Relaxed surfaces of Ca3Mg4Ga4 (Immm)

Miller indices refer to the conventional cell with roughly a = 4.5 Å, b = 7.8 Å, c = 15.2 Å. A slab's termination, or an adsorbate's site, needn't be the most stable one. Unless it was free, the lattice is the bulk crystal's, which may come from another functional.

A (100) slab (12 Ca, 16 Ga and 16 Mg atoms), relaxed in RPBE:
44
Lattice="7.8352 0 0 0 15.3304 0 0 0 21.8779" pbc="T T F"
Ga 0 3.191 7.344
Ga 0 12.139 7.344
Ca 3.918 1.976 7.557
Mg 2.211 5.052 7.557
Mg 5.624 5.052 7.557
Mg 2.211 10.279 7.557
Mg 5.624 10.279 7.557
Ca 3.918 13.354 7.557
Ca 0 0 7.775
Ga 1.3 7.665 7.848
Ga 6.535 7.665 7.848
Ga 2.543 0 9.62
Ga 5.292 0 9.62
Ga 3.918 4.319 9.692
Ga 3.918 11.011 9.692
Mg 1.49 2.65 9.772
Mg 6.346 2.65 9.772
Ca 3.918 7.665 9.821
Mg 1.49 12.681 9.772
Mg 6.346 12.681 9.772
Ca 0 5.8 9.984
Ca 0 9.53 9.984
Ca 3.918 1.865 11.894
Ca 3.918 13.466 11.894
Ca 0 0 12.057
Mg 2.428 5.016 12.106
Mg 5.407 5.016 12.106
Mg 2.428 10.315 12.106
Mg 5.407 10.315 12.106
Ga 0 3.346 12.185
Ga 0 11.985 12.185
Ga 1.374 7.665 12.257
Ga 6.461 7.665 12.257
Ga 2.618 0 14.03
Ga 5.218 0 14.03
Ca 3.918 7.665 14.102
Mg 1.707 2.613 14.321
Mg 6.128 2.613 14.321
Ca 0 5.689 14.321
Ca 0 9.641 14.321
Mg 1.707 12.717 14.321
Mg 6.128 12.717 14.321
Ga 3.918 4.474 14.534
Ga 3.918 10.856 14.534

A (100) slab with Cl added as an adsorbate (12 Ca, 1 Cl, 16 Ga and 16 Mg atoms), relaxed in RPBE with the first 22 atoms held:
45
Lattice="7.8352 0 0 0 15.3304 0 0 0 21.8779" pbc="T T F"
Ga 0 3.191 6.094
Ga 0 12.139 6.094
Ca 3.918 1.976 6.307
Mg 2.211 5.052 6.307
Mg 5.624 5.052 6.307
Mg 2.211 10.279 6.307
Mg 5.624 10.279 6.307
Ca 3.918 13.354 6.307
Ca 0 0 6.525
Ga 1.3 7.665 6.598
Ga 6.535 7.665 6.598
Ga 2.543 0 8.37
Ga 5.292 0 8.37
Ga 3.918 4.319 8.442
Ga 3.918 11.011 8.442
Mg 1.49 2.65 8.522
Mg 6.346 2.65 8.522
Mg 1.49 12.681 8.522
Mg 6.346 12.681 8.522
Ca 3.918 7.665 8.571
Ca 0 5.8 8.734
Ca 0 9.53 8.734
Ca 3.918 1.866 10.653
Ca 3.918 13.464 10.653
Ca 0 0 10.818
Ga 0 3.372 10.946
Mg 2.417 5.023 10.882
Mg 5.418 5.023 10.882
Mg 2.417 10.307 10.882
Mg 5.418 10.307 10.882
Ga 0 11.958 10.946
Ga 1.35 7.665 10.956
Ga 6.486 7.665 10.956
Ga 2.625 0 12.794
Ga 5.211 0 12.794
Ca 3.918 7.665 12.851
Mg 1.692 2.611 13.07
Mg 6.143 2.611 13.07
Mg 1.692 12.719 13.07
Mg 6.143 12.719 13.07
Ca 0 5.782 13.231
Ca 0 9.548 13.231
Ga 3.918 4.452 13.26
Ga 3.918 10.879 13.26
Cl 0 7.665 15.152

A (100) slab with Cl added as an adsorbate (12 Ca, 1 Cl, 16 Ga and 16 Mg atoms), relaxed in RPBE with the first 22 atoms held:
45
Lattice="7.8352 0 0 0 15.3304 0 0 0 21.8779" pbc="T T F"
Ga 0 3.191 6.094
Ga 0 12.139 6.094
Ca 3.918 1.976 6.307
Mg 2.211 5.052 6.307
Mg 5.624 5.052 6.307
Mg 2.211 10.279 6.307
Mg 5.624 10.279 6.307
Ca 3.918 13.354 6.307
Ca 0 0 6.525
Ga 1.3 7.665 6.598
Ga 6.535 7.665 6.598
Ga 2.543 0 8.37
Ga 5.292 0 8.37
Ga 3.918 4.319 8.442
Ga 3.918 11.011 8.442
Mg 1.49 2.65 8.522
Mg 6.346 2.65 8.522
Mg 1.49 12.681 8.522
Mg 6.346 12.681 8.522
Ca 3.918 7.665 8.571
Ca 0 5.8 8.734
Ca 0 9.53 8.734
Ca 3.936 1.865 10.655
Ca 3.936 13.465 10.655
Ca 0.01 0 10.814
Mg 2.438 5.012 10.847
Ga 1.381 7.665 10.819
Mg 2.438 10.319 10.847
Ga 0.001 3.373 10.937
Mg 5.426 5.039 10.902
Mg 5.426 10.291 10.903
Ga 0 11.957 10.938
Ga 6.481 7.665 11.088
Ga 2.657 0 12.809
Ga 5.241 0 12.794
Ca 3.74 7.665 13.014
Mg 1.677 2.59 13.062
Mg 6.16 2.622 13.074
Mg 1.677 12.74 13.062
Mg 6.159 12.708 13.075
Ga 3.91 4.408 13.241
Ca 0.119 5.767 13.167
Ca 0.119 9.563 13.167
Ga 3.91 10.922 13.241
Cl 1.291 7.665 14.817
